Relaxed structures from a DFT study of Mo(N(CH3)2)4 adsorbed on Mo(110) precovered with 4.6 H per nm²

They can include metastable forms and reference structures, such as a clean host or a free molecule. Learned potentials proposed many of the starting structures, and made any amorphous part.

A slab (C8H32Mo101N4), relaxed in rev-vdW-DF2 with the first 50 atoms held:
145
Lattice="13.6343 0 0 -4.5448 12.8545 0 0 0 25" pbc="T T F"
Mo 0 0 6
Mo 2.727 0 6
Mo 5.454 0 6
Mo 8.181 0 6
Mo 10.907 0 6
Mo -0.909 2.571 6
Mo 1.818 2.571 6
Mo 4.545 2.571 6
Mo 7.272 2.571 6
Mo 9.998 2.571 6
Mo -1.818 5.142 6
Mo 0.909 5.142 6
Mo 3.636 5.142 6
Mo 6.363 5.142 6
Mo 9.089 5.142 6
Mo -2.727 7.713 6
Mo 0 7.713 6
Mo 2.727 7.713 6
Mo 5.454 7.713 6
Mo 8.181 7.713 6
Mo -3.636 10.284 6
Mo -0.909 10.284 6
Mo 1.818 10.284 6
Mo 4.545 10.284 6
Mo 7.272 10.284 6
Mo 0.909 1.286 8.226
Mo 3.636 1.286 8.226
Mo 6.363 1.286 8.226
Mo 9.089 1.286 8.226
Mo 11.816 1.286 8.226
Mo 0 3.856 8.226
Mo 2.727 3.856 8.226
Mo 5.454 3.856 8.226
Mo 8.181 3.856 8.226
Mo 10.907 3.856 8.226
Mo -0.909 6.427 8.226
Mo 1.818 6.427 8.226
Mo 4.545 6.427 8.226
Mo 7.272 6.427 8.226
Mo 9.999 6.427 8.226
Mo -1.818 8.998 8.226
Mo 0.909 8.998 8.226
Mo 3.636 8.998 8.226
Mo 6.363 8.998 8.226
Mo 9.089 8.998 8.226
Mo -2.727 11.569 8.226
Mo 0 11.569 8.226
Mo 2.727 11.569 8.226
Mo 5.454 11.569 8.226
Mo 8.181 11.569 8.226
Mo 0.005 0 10.444
Mo 1.812 2.583 10.448
Mo 7.28 2.562 10.446
Mo 3.631 5.142 10.446
Mo 9.092 5.147 10.443
Mo -2.728 7.714 10.439
Mo 2.725 7.714 10.444
Mo -0.9 10.274 10.448
Mo 0.919 12.847 10.443
Mo 6.366 12.852 10.438
Mo -0.904 2.568 10.452
Mo 4.542 2.572 10.459
Mo 10 2.577 10.453
Mo -1.817 5.146 10.461
Mo 0.911 5.146 10.453
Mo 6.368 5.141 10.456
Mo -0.007 7.708 10.454
Mo 5.426 7.729 10.475
Mo 8.155 7.729 10.474
Mo -3.626 10.282 10.458
Mo 1.845 10.267 10.466
Mo 4.578 10.264 10.459
Mo 7.243 10.292 10.475
Mo -1.812 12.847 10.458
Mo 3.662 12.836 10.461
Mo 2.774 11.536 12.54
Mo 6.415 1.247 12.613
Mo 0.933 1.274 12.62
Mo 3.64 1.283 12.634
Mo 9.105 1.295 12.565
Mo 11.836 1.332 12.577
Mo 2.72 3.831 12.595
Mo 8.19 3.822 12.645
Mo 5.438 3.851 12.627
Mo 10.9 3.869 12.606
Mo -0.951 6.444 12.613
Mo 1.802 6.379 12.578
Mo 4.523 6.399 12.556
Mo 7.25 6.395 12.569
Mo 10.023 6.393 12.599
Mo -1.793 8.997 12.616
Mo 0.902 8.986 12.564
Mo 9.122 8.997 12.567
Mo -2.703 11.581 12.616
Mo 0.026 11.575 12.637
Mo 8.191 11.627 12.561
Mo 0.022 3.833 12.674
Mo 3.652 8.946 12.792
Mo 5.524 11.579 12.789
Mo 6.341 9.006 12.889
H 4.939 0.361 13.742
H 6.739 2.95 13.742
H 3.986 2.966 13.742
H 0.36 5.517 13.734
H 8.565 5.492 13.69
H -1.418 10.664 13.741
H 12.171 2.964 13.758
H -3.974 12.469 13.755
H 8.997 8.565 14.764
N 6.881 8.695 14.979
N 3.235 8.936 14.977
H 1.126 9.193 15.03
N 5.366 11.984 14.967
H 8.909 0.995 15.111
Mo 5.095 9.918 15.094
H 8.365 10.236 15.087
H 7.609 6.718 15.189
H 3.984 6.948 15.239
H 5.838 6.852 15.232
H 2.049 10.71 15.182
H 3.286 12.44 15.171
C 8.225 9.178 15.325
H 7.478 11.901 15.299
H 11.301 0.663 15.419
H 2.237 7.13 15.457
C 2.047 9.651 15.475
C 4.268 12.807 15.501
C 6.763 7.339 15.552
C 3.215 7.615 15.644
C 6.594 12.447 15.651
H 8.497 9.01 16.384
H 8.849 0.01 16.604
H 1.943 9.559 16.571
H 6.807 7.341 16.655
H 3.363 7.724 16.736
H 6.501 12.322 16.745
N 5.256 9.873 17.131
H 3.396 10.905 17.259
H 7.141 9.019 17.599
C 4.174 10.48 17.901
C 6.271 9.46 18.083
H 3.695 9.735 18.57
H 4.554 11.294 18.551
H 6.623 10.325 18.682
H 5.866 8.722 18.805

A slab (C8H32Mo101N4), relaxed in rev-vdW-DF2 with the first 50 atoms held:
145
Lattice="13.6343 0 0 -4.5448 12.8545 0 0 0 25" pbc="T T F"
Mo 0 0 6
Mo 2.727 0 6
Mo 5.454 0 6
Mo 8.181 0 6
Mo 10.907 0 6
Mo -0.909 2.571 6
Mo 1.818 2.571 6
Mo 4.545 2.571 6
Mo 7.272 2.571 6
Mo 9.998 2.571 6
Mo -1.818 5.142 6
Mo 0.909 5.142 6
Mo 3.636 5.142 6
Mo 6.363 5.142 6
Mo 9.089 5.142 6
Mo -2.727 7.713 6
Mo 0 7.713 6
Mo 2.727 7.713 6
Mo 5.454 7.713 6
Mo 8.181 7.713 6
Mo -3.636 10.284 6
Mo -0.909 10.284 6
Mo 1.818 10.284 6
Mo 4.545 10.284 6
Mo 7.272 10.284 6
Mo 0.909 1.286 8.226
Mo 3.636 1.286 8.226
Mo 6.363 1.286 8.226
Mo 9.089 1.286 8.226
Mo 11.816 1.286 8.226
Mo 0 3.856 8.226
Mo 2.727 3.856 8.226
Mo 5.454 3.856 8.226
Mo 8.181 3.856 8.226
Mo 10.907 3.856 8.226
Mo -0.909 6.427 8.226
Mo 1.818 6.427 8.226
Mo 4.545 6.427 8.226
Mo 7.272 6.427 8.226
Mo 9.999 6.427 8.226
Mo -1.818 8.998 8.226
Mo 0.909 8.998 8.226
Mo 3.636 8.998 8.226
Mo 6.363 8.998 8.226
Mo 9.089 8.998 8.226
Mo -2.727 11.569 8.226
Mo 0 11.569 8.226
Mo 2.727 11.569 8.226
Mo 5.454 11.569 8.226
Mo 8.181 11.569 8.226
Mo 1.815 2.579 10.45
Mo 7.276 2.564 10.447
Mo 3.635 5.14 10.447
Mo 9.094 5.142 10.441
Mo -2.725 7.711 10.438
Mo 2.727 7.713 10.443
Mo -0.895 10.283 10.446
Mo 0.916 12.848 10.437
Mo -4.541 12.851 10.444
Mo 6.364 12.852 10.441
Mo -0.902 2.565 10.451
Mo 4.547 2.571 10.456
Mo 10.001 2.578 10.453
Mo -1.818 5.143 10.461
Mo 0.914 5.144 10.451
Mo 6.373 5.147 10.457
Mo -0.006 7.71 10.456
Mo 5.426 7.734 10.476
Mo 8.153 7.735 10.479
Mo 1.847 10.268 10.467
Mo 4.574 10.267 10.464
Mo 7.234 10.296 10.473
Mo 9.998 10.278 10.463
Mo -1.813 12.839 10.453
Mo 3.66 12.835 10.463
Mo 2.739 11.563 12.546
Mo 0.93 1.28 12.613
Mo 3.664 1.265 12.612
Mo 6.402 1.266 12.592
Mo 9.103 1.305 12.561
Mo 11.836 1.328 12.575
Mo 2.729 3.825 12.597
Mo 5.448 3.836 12.637
Mo 8.202 3.844 12.643
Mo 10.908 3.868 12.61
Mo -0.911 6.421 12.607
Mo 1.814 6.375 12.581
Mo 4.522 6.398 12.554
Mo 7.234 6.405 12.568
Mo 10.038 6.393 12.617
Mo -1.798 8.985 12.641
Mo 0.898 8.978 12.563
Mo 9.097 9.019 12.565
Mo -2.705 11.577 12.617
Mo 0.009 11.568 12.607
Mo 8.196 11.616 12.572
Mo 0.026 3.825 12.675
Mo 3.646 8.949 12.788
Mo 5.513 11.584 12.794
Mo 6.337 9.026 12.901
H 4.001 2.948 13.742
H 6.756 2.948 13.742
H 0.38 5.507 13.745
H 8.557 5.515 13.697
H 10.388 8.075 13.689
H -1.425 10.653 13.742
H 12.183 2.957 13.759
H -3.978 12.466 13.753
H 8.849 1.022 15.031
H 5.936 6.767 15.019
N 6.792 8.72 15.016
N 3.207 8.938 14.964
H 1.097 9.172 15.04
N 5.324 12.013 14.964
Mo 5.035 9.944 15.12
H 8.197 10.317 15.142
H 3.234 12.46 15.138
H 8.9 8.683 15.173
H 2.004 10.7 15.169
H 4.034 6.989 15.271
H 7.438 12.006 15.299
H 7.678 6.833 15.364
H 2.27 7.094 15.42
H 11.197 0.733 15.452
C 6.712 7.341 15.544
C 8.049 9.303 15.527
C 2.017 9.643 15.471
C 4.213 12.845 15.458
C 3.219 7.621 15.639
C 6.534 12.507 15.661
H 8.786 0.098 16.557
H 6.506 7.298 16.626
H 8.104 9.327 16.628
H 1.93 9.558 16.569
H 3.321 7.745 16.734
H 6.443 12.355 16.753
N 5.131 9.879 17.166
H 3.364 11.076 17.189
H 6.811 8.722 17.777
C 4.077 10.602 17.873
C 5.99 9.309 18.189
H 3.504 9.923 18.537
H 4.502 11.397 18.52
H 6.431 10.106 18.823
H 5.412 8.649 18.867

A slab (C8H32Mo101N4), relaxed in rev-vdW-DF2 with the first 50 atoms held:
145
Lattice="13.6343 0 0 -4.5448 12.8545 0 0 0 25" pbc="T T F"
Mo 0 0 6
Mo 2.727 0 6
Mo 5.454 0 6
Mo 8.181 0 6
Mo 10.907 0 6
Mo -0.909 2.571 6
Mo 1.818 2.571 6
Mo 4.545 2.571 6
Mo 7.272 2.571 6
Mo 9.998 2.571 6
Mo -1.818 5.142 6
Mo 0.909 5.142 6
Mo 3.636 5.142 6
Mo 6.363 5.142 6
Mo 9.089 5.142 6
Mo -2.727 7.713 6
Mo 0 7.713 6
Mo 2.727 7.713 6
Mo 5.454 7.713 6
Mo 8.181 7.713 6
Mo -3.636 10.284 6
Mo -0.909 10.284 6
Mo 1.818 10.284 6
Mo 4.545 10.284 6
Mo 7.272 10.284 6
Mo 0.909 1.286 8.226
Mo 3.636 1.286 8.226
Mo 6.363 1.286 8.226
Mo 9.089 1.286 8.226
Mo 11.816 1.286 8.226
Mo 0 3.856 8.226
Mo 2.727 3.856 8.226
Mo 5.454 3.856 8.226
Mo 8.181 3.856 8.226
Mo 10.907 3.856 8.226
Mo -0.909 6.427 8.226
Mo 1.818 6.427 8.226
Mo 4.545 6.427 8.226
Mo 7.272 6.427 8.226
Mo 9.999 6.427 8.226
Mo -1.818 8.998 8.226
Mo 0.909 8.998 8.226
Mo 3.636 8.998 8.226
Mo 6.363 8.998 8.226
Mo 9.089 8.998 8.226
Mo -2.727 11.569 8.226
Mo 0 11.569 8.226
Mo 2.727 11.569 8.226
Mo 5.454 11.569 8.226
Mo 8.181 11.569 8.226
Mo 2.724 0.001 10.449
Mo 10.911 0.008 10.447
Mo 1.82 2.573 10.448
Mo 7.269 2.572 10.446
Mo 9.992 2.572 10.447
Mo 3.639 5.14 10.444
Mo 11.808 5.148 10.447
Mo 0.004 7.716 10.441
Mo 2.723 7.705 10.449
Mo 9.988 10.279 10.448
Mo -4.54 12.849 10.447
Mo 0.91 12.841 10.446
Mo 4.547 2.582 10.452
Mo 12.722 2.574 10.455
Mo 0.906 5.144 10.457
Mo 6.362 5.141 10.451
Mo 9.092 5.157 10.451
Mo 5.43 7.73 10.476
Mo 8.151 7.729 10.463
Mo 10.903 7.714 10.457
Mo -0.907 10.283 10.452
Mo 1.852 10.269 10.469
Mo 4.575 10.262 10.459
Mo 7.245 10.3 10.479
Mo 3.655 12.83 10.471
Mo 4.511 6.389 12.544
Mo 8.184 11.63 12.548
Mo 0.902 1.298 12.62
Mo 3.602 1.282 12.603
Mo 6.37 1.292 12.622
Mo 9.097 1.322 12.578
Mo 11.837 1.319 12.583
Mo 0.008 3.85 12.609
Mo 2.737 3.826 12.627
Mo 5.405 3.84 12.617
Mo 8.147 3.853 12.6
Mo 10.912 3.877 12.645
Mo -0.928 6.411 12.644
Mo 1.799 6.394 12.576
Mo 7.274 6.407 12.57
Mo 9.995 6.421 12.603
Mo -1.807 9.013 12.58
Mo 0.856 9.001 12.585
Mo 9.109 9.021 12.591
Mo 2.768 11.55 12.573
Mo 0.021 11.567 12.619
Mo -2.725 11.614 12.651
Mo 3.641 8.957 12.788
Mo 5.485 11.576 12.791
Mo 6.344 9.011 12.877
H 10.559 2.212 13.723
H 1.274 2.952 13.749
H 0.528 7.305 13.713
H -3.052 9.951 13.712
H 1.512 12.459 13.71
H 6.7 2.953 13.752
H 11.246 5.539 13.78
H -1.262 12.466 13.754
H 7.643 6.602 14.767
H 8.985 8.52 14.859
N 6.867 8.578 14.949
N 3.26 8.912 14.978
N 5.426 11.932 14.986
H 9.001 0.962 15.117
H 5.858 6.696 15.082
H 1.171 9.263 15.137
Mo 5.118 9.862 15.095
H 4.003 6.919 15.213
H 8.29 10.147 15.222
H 7.555 11.862 15.181
C 6.82 7.158 15.317
H 2.164 10.725 15.269
H 3.365 12.428 15.286
C 8.171 9.077 15.406
H 11.371 0.596 15.457
H 2.259 7.106 15.454
C 2.128 9.665 15.547
C 4.366 12.79 15.547
C 3.24 7.586 15.634
C 6.686 12.366 15.626
H 7.055 6.968 16.381
H 8.366 8.873 16.475
H 9.01 0.033 16.643
H 2.085 9.558 16.645
H 3.402 7.685 16.724
H 6.664 12.166 16.714
N 5.278 9.727 17.124
H 3.598 11.027 17.305
H 6.881 8.405 17.551
C 4.312 10.475 17.924
C 6.134 9.015 18.055
H 3.734 9.798 18.585
H 4.824 11.205 18.584
H 5.536 8.347 18.709
H 6.665 9.721 18.726

A slab (C8H32Mo101N4), relaxed in rev-vdW-DF2 with the first 50 atoms held:
145
Lattice="13.6343 0 0 -4.5448 12.8545 0 0 0 25" pbc="T T F"
Mo 0 0 6
Mo 2.727 0 6
Mo 5.454 0 6
Mo 8.181 0 6
Mo 10.907 0 6
Mo -0.909 2.571 6
Mo 1.818 2.571 6
Mo 4.545 2.571 6
Mo 7.272 2.571 6
Mo 9.998 2.571 6
Mo -1.818 5.142 6
Mo 0.909 5.142 6
Mo 3.636 5.142 6
Mo 6.363 5.142 6
Mo 9.089 5.142 6
Mo -2.727 7.713 6
Mo 0 7.713 6
Mo 2.727 7.713 6
Mo 5.454 7.713 6
Mo 8.181 7.713 6
Mo -3.636 10.284 6
Mo -0.909 10.284 6
Mo 1.818 10.284 6
Mo 4.545 10.284 6
Mo 7.272 10.284 6
Mo 0.909 1.286 8.226
Mo 3.636 1.286 8.226
Mo 6.363 1.286 8.226
Mo 9.089 1.286 8.226
Mo 11.816 1.286 8.226
Mo 0 3.856 8.226
Mo 2.727 3.856 8.226
Mo 5.454 3.856 8.226
Mo 8.181 3.856 8.226
Mo 10.907 3.856 8.226
Mo -0.909 6.427 8.226
Mo 1.818 6.427 8.226
Mo 4.545 6.427 8.226
Mo 7.272 6.427 8.226
Mo 9.999 6.427 8.226
Mo -1.818 8.998 8.226
Mo 0.909 8.998 8.226
Mo 3.636 8.998 8.226
Mo 6.363 8.998 8.226
Mo 9.089 8.998 8.226
Mo -2.727 11.569 8.226
Mo 0 11.569 8.226
Mo 2.727 11.569 8.226
Mo 5.454 11.569 8.226
Mo 8.181 11.569 8.226
Mo 0.003 0.006 10.445
Mo 4.544 2.567 10.43
Mo -1.801 5.124 10.448
Mo 0 7.714 10.446
Mo 8.183 7.722 10.442
Mo 1.819 10.28 10.448
Mo 7.26 10.261 10.422
Mo 3.645 12.844 10.442
Mo 2.698 0.03 10.463
Mo 5.439 0.005 10.46
Mo -0.875 2.552 10.477
Mo 1.823 2.578 10.458
Mo 7.281 2.568 10.46
Mo 10.036 2.55 10.459
Mo 3.642 5.139 10.452
Mo 6.367 5.143 10.457
Mo 9.093 5.137 10.463
Mo 0.907 5.153 10.452
Mo 2.724 7.718 10.463
Mo 5.456 7.707 10.457
Mo 10.902 7.712 10.455
Mo -0.934 10.306 10.473
Mo 4.541 10.285 10.461
Mo 9.991 10.288 10.451
Mo 6.372 12.849 10.465
Mo 2.805 3.899 12.528
Mo 3.687 1.288 12.6
Mo 6.356 1.299 12.593
Mo 9.087 1.261 12.602
Mo 10.938 3.835 12.624
Mo -0.002 3.879 12.601
Mo 5.504 3.853 12.614
Mo 8.192 3.853 12.62
Mo -0.885 6.425 12.642
Mo 7.287 6.397 12.627
Mo 9.986 6.42 12.582
Mo 1.807 6.45 12.606
Mo -1.836 8.989 12.569
Mo 0.933 8.984 12.644
Mo 3.621 9.002 12.617
Mo 6.375 8.966 12.595
Mo 9.07 8.984 12.583
Mo 2.728 11.542 12.627
Mo 5.479 11.534 12.581
Mo -0.028 11.592 12.589
Mo 8.208 11.564 12.575
Mo 4.556 6.431 12.661
Mo 11.848 1.173 12.822
Mo 0.95 1.3 12.772
Mo -2.785 11.541 12.809
H 7.646 0.371 13.711
H 9.483 2.924 13.708
H 3.096 5.538 13.737
H 11.274 5.514 13.718
H -0.563 8.108 13.735
H 4.925 8.082 13.738
H 1.256 10.681 13.726
H 6.919 4.758 13.762
H -0.263 3.27 14.748
H 3.184 0.909 14.793
N 1.232 1.757 14.879
N -2.945 11.187 14.942
H 6.393 11.675 14.948
Mo -4.515 12.818 14.872
N 11.6 0.857 14.967
H 9.039 9.821 14.972
H 1.4 3.859 15.147
H -2.971 9.052 15.089
H 9.631 0.045 15.151
H 3.13 2.667 15.183
C 2.624 1.696 15.345
C 0.671 3.044 15.313
C 10.059 9.934 15.397
H -1.04 12.068 15.374
C 6.135 12.65 15.415
H 11.714 2.942 15.453
C 11.298 2.009 15.845
H -1.189 10.363 15.804
C -1.733 11.324 15.779
H 10.205 2.153 15.908
H 2.723 1.433 16.414
H 0.377 3.066 16.378
H 9.978 9.9 16.498
H 6.172 12.523 16.512
H 7.967 11.023 16.803
H -2.007 11.605 16.814
H 11.689 1.831 16.864
N -4.508 12.802 16.931
C 8.412 11.7 17.549
H 1.106 1.663 17.557
C 0.57 0.802 17.966
H 9.079 11.09 18.194
H 7.588 12.061 18.2
H 1.274 0.251 18.626
H -0.234 1.191 18.628

A slab (C8H32Mo101N4, net moment 0.5 μB), relaxed in rev-vdW-DF2 with the first 50 atoms held:
145
Lattice="13.6343 0 0 -4.5448 12.8545 0 0 0 30" pbc="T T F"
Mo 0 0 6
Mo 2.727 0 6
Mo 5.454 0 6
Mo 8.181 0 6
Mo 10.907 0 6
Mo -0.909 2.571 6
Mo 1.818 2.571 6
Mo 4.545 2.571 6
Mo 7.272 2.571 6
Mo 9.998 2.571 6
Mo -1.818 5.142 6
Mo 0.909 5.142 6
Mo 3.636 5.142 6
Mo 6.363 5.142 6
Mo 9.089 5.142 6
Mo -2.727 7.713 6
Mo 0 7.713 6
Mo 2.727 7.713 6
Mo 5.454 7.713 6
Mo 8.181 7.713 6
Mo -3.636 10.284 6
Mo -0.909 10.284 6
Mo 1.818 10.284 6
Mo 4.545 10.284 6
Mo 7.272 10.284 6
Mo 0.909 1.286 8.226
Mo 3.636 1.286 8.226
Mo 6.363 1.286 8.226
Mo 9.089 1.286 8.226
Mo 11.816 1.286 8.226
Mo 0 3.856 8.226
Mo 2.727 3.856 8.226
Mo 5.454 3.856 8.226
Mo 8.181 3.856 8.226
Mo 10.907 3.856 8.226
Mo -0.909 6.427 8.226
Mo 1.818 6.427 8.226
Mo 4.545 6.427 8.226
Mo 7.272 6.427 8.226
Mo 9.999 6.427 8.226
Mo -1.818 8.998 8.226
Mo 0.909 8.998 8.226
Mo 3.636 8.998 8.226
Mo 6.363 8.998 8.226
Mo 9.089 8.998 8.226
Mo -2.727 11.569 8.226
Mo 0 11.569 8.226
Mo 2.727 11.569 8.226
Mo 5.454 11.569 8.226
Mo 8.181 11.569 8.226
Mo 2.725 0.006 10.445
Mo 4.54 2.567 10.443
Mo 10.008 2.56 10.445
Mo 8.181 7.72 10.445
Mo 9.988 10.287 10.447
Mo 0 0.001 10.461
Mo 5.447 0.002 10.46
Mo -0.904 2.57 10.458
Mo 1.819 2.567 10.453
Mo 7.277 2.567 10.46
Mo -1.808 5.137 10.452
Mo 0.913 5.141 10.459
Mo 3.641 5.132 10.454
Mo 6.366 5.14 10.454
Mo 9.095 5.14 10.46
Mo 0.005 7.717 10.454
Mo 2.722 7.711 10.464
Mo 5.466 7.715 10.457
Mo 10.903 7.719 10.459
Mo -0.917 10.29 10.46
Mo 1.816 10.281 10.456
Mo 4.546 10.277 10.456
Mo 7.276 10.282 10.452
Mo 3.64 12.85 10.451
Mo 6.37 12.851 10.458
Mo 0.933 1.277 12.585
Mo 3.647 1.302 12.599
Mo 6.354 1.293 12.604
Mo 9.108 1.265 12.618
Mo 11.814 1.294 12.59
Mo 0.041 3.843 12.603
Mo 5.494 3.847 12.625
Mo 8.217 3.829 12.616
Mo 10.915 3.845 12.606
Mo 2.784 3.852 12.614
Mo -0.883 6.435 12.628
Mo 1.83 6.421 12.629
Mo 4.585 6.396 12.647
Mo 7.291 6.396 12.623
Mo 9.99 6.434 12.601
Mo -1.864 9.03 12.602
Mo 3.652 8.995 12.633
Mo 6.381 8.957 12.62
Mo 9.078 8.978 12.593
Mo 5.461 11.539 12.567
Mo -2.727 11.576 12.595
Mo -0.039 11.601 12.604
Mo 2.735 11.55 12.638
Mo 8.195 11.557 12.621
Mo 0.913 8.995 12.657
H 7.651 0.383 13.722
H 3.117 5.503 13.748
H 11.291 5.51 13.711
H -0.579 8.115 13.724
H 2.185 8.096 13.743
H 4.942 8.074 13.743
H 1.247 10.691 13.727
H 6.943 4.735 13.751
H 0.697 3.641 14.833
H 8.629 11.606 14.947
H -1.024 3.857 15.358
H 7.018 12.296 15.381
C 0.014 3.864 15.711
H 9.279 1.025 15.804
H 9.925 3.527 15.755
C 7.903 11.796 15.793
H 0.28 4.887 16.042
H 7.613 10.799 16.178
H 2.288 2.571 16.366
H -3.126 11.881 16.494
C 9.736 1.006 16.814
N 0.226 2.899 16.769
C 10.323 3.351 16.776
N 8.534 12.592 16.826
N 10.822 1.981 16.885
H 11.124 4.079 16.961
H 5.562 12.844 17.002
C 1.625 2.871 17.2
C -3.868 11.971 17.31
Mo 12.625 1.538 17.388
H 9.505 3.534 17.497
H 1.943 3.873 17.542
H 8.944 1.237 17.55
H 9.561 10.955 17.693
H 1.76 2.163 18.031
H -3.427 12.565 18.124
N 12.796 1.511 19.329
H -0.329 3.553 19.489
H 7.703 12.337 19.521
C 12.363 0.381 20.142
C -0.668 2.722 20.123
H 11.398 0.584 20.645
H 12.024 3.023 20.62
H 13.108 0.165 20.931
H 0.087 2.559 20.915
